Pb2SnSiSb4 (I-4)

Pb2SnSiSb4 was modelled from Cd2SnSiP4 (I-4; itself a constructed crystal) by replacing Cd by Pb, then replacing P by Sb.

Method
Structure relaxed by r2SCAN in the program VASP. Relaxed separately: PBEsol (VASP), the machine-learned potential PET-MAD-S 1.6 and MS0 (VASP).

Computing times, on virtual CPUs of a shared Intel Xeon server
Method | k-points | One run
r2SCAN (VASP) | 5×5×5 | not given
r2SCAN (GPAW) | 5×5×5 | 25 min on 6 CPUs
PBEsol (VASP) | 5×5×5 | not given
MS0 (VASP) | 5×5×5 | not given
sX-LDA (VASP) | 3×3×3 | not given
HSE06 (PySCF) | 3×3×3 | not given
PET-MAD-S 1.6 | n/a | under 1 s on 1 CPU
One run is the wall time to compute the 8-atom cell from scratch, at fixed geometry with those k-points, plus any analysis of its bands, orbitals and charges, which differs between methods.

The cell's proportions changed by 54% as it relaxed. A machine-learned potential finds that this structure, once disturbed, distorts and gains at least 24 meV per atom. MS0 is the first meta-GGA “made simple”.

Structure
data_Pb2SnSiSb4
_symmetry_space_group_name_H-M 'I-4'
_symmetry_Int_Tables_number 82
_cell_length_a 8.357
_cell_length_b 8.357
_cell_length_c 6.496
_cell_angle_alpha 90
_cell_angle_beta 90
_cell_angle_gamma 90
loop_
_atom_site_label
_atom_site_fract_x
_atom_site_fract_y
_atom_site_fract_z
Si1 0.5 0 0.25
Sb1 0.2665 0.2237 0.3574
Pb1 0 0 0
Pb2 0 0.5 0.25
Sn1 0 0 0.5

Stability
At 0 K, PET-MAD-S 1.6 finds it unstable, with imaginary vibration at the zone centre (down to 51i cm⁻¹). In r2SCAN it is unstable against its elements.

Properties
Method | Formation energy (eV/atom) | Volume per atom (Å³)
r2SCAN | 0.196 | 28.35
PBEsol | 0.131 | 27.38
PET-MAD-S 1.6 | 0.180 | 28.04
MS0 | 0.194 | 27.38

It has no band gap in r2SCAN.